Relaxed structures: P21/m ZrSe3(001) on P63mc ZnO(11-20)

3 cells of ZrSe3(001) on 2 of ZnO(11-20), with [100] along [0001]; the film is strained by −0.8% and −4.0% in the plane and +2.2% along its normal. The learned potential PET-MAD placed the film on the substrate, for up to three pairs of terminations. DFT then relaxed up to 6 Å on each side of the interface, with the rest of the substrate held and the rest of the film rigid, and the same atoms of each slab alone.

The strained slab of P21/m ZrSe3(001) alone (54 Se and 18 Zr atoms), relaxed in r2SCAN+rVV10:
72
Lattice="5.2019 0 0 0 11.1961 0 0 0 40.32" pbc="T T F"
Se 0.338 3.098 7.32
Se 0.33 6.833 7.331
Se 2.697 6.817 7.34
Se 2.683 10.551 7.319
Se 2.705 3.087 7.351
Se 0.316 10.563 7.352
Zr 1.511 1.227 8.973
Zr 1.51 4.959 8.973
Zr 1.511 8.691 8.973
Se 4.112 1.226 10.011
Se 4.112 4.958 10.011
Se 4.112 8.69 10.011
Se 1.509 3.093 10.981
Se 1.51 6.825 10.981
Se 1.511 10.557 10.981
Zr 4.111 3.093 12.011
Zr 4.111 6.825 12.011
Zr 4.111 10.557 12.011
Se 0.068 1.114 13.692
Se 2.932 1.341 13.656
Se 0.068 4.846 13.692
Se 2.932 5.073 13.656
Se 0.068 8.578 13.692
Se 2.932 8.805 13.656
Se 3.882 2.968 17.004
Se 1.548 3.212 16.959
Se 3.882 6.7 17.004
Se 1.548 6.944 16.959
Se 3.882 10.432 17.004
Se 1.548 10.677 16.959
Zr 2.699 1.222 18.65
Zr 2.699 4.954 18.65
Zr 2.699 8.686 18.65
Se 0.098 1.226 19.672
Se 0.098 4.958 19.672
Se 0.098 8.691 19.672
Se 2.696 3.09 20.655
Se 2.696 6.822 20.655
Se 2.696 10.554 20.655
Zr 0.094 3.093 21.681
Zr 0.094 6.825 21.681
Zr 0.094 10.557 21.681
Se 4.117 1.341 23.326
Se 4.117 5.073 23.326
Se 4.117 8.805 23.326
Se 1.253 1.114 23.363
Se 1.253 4.846 23.363
Se 1.253 8.578 23.363
Se 2.733 3.212 26.629
Se 2.733 6.944 26.629
Se 2.733 10.677 26.629
Se 5.067 2.968 26.675
Se 5.067 6.7 26.675
Se 5.067 10.432 26.675
Zr 3.884 1.222 28.32
Zr 3.884 4.954 28.32
Zr 3.884 8.686 28.32
Se 1.284 1.225 29.354
Se 1.284 4.957 29.354
Se 1.284 8.689 29.354
Se 3.885 3.088 30.312
Se 3.885 6.82 30.312
Se 3.885 10.552 30.312
Zr 1.284 3.09 31.363
Zr 1.284 6.822 31.363
Zr 1.284 10.554 31.363
Se 0.11 1.215 32.998
Se 2.462 1.235 32.998
Se 0.11 4.947 32.998
Se 2.462 4.967 32.998
Se 0.11 8.679 32.998
Se 2.462 8.699 32.998
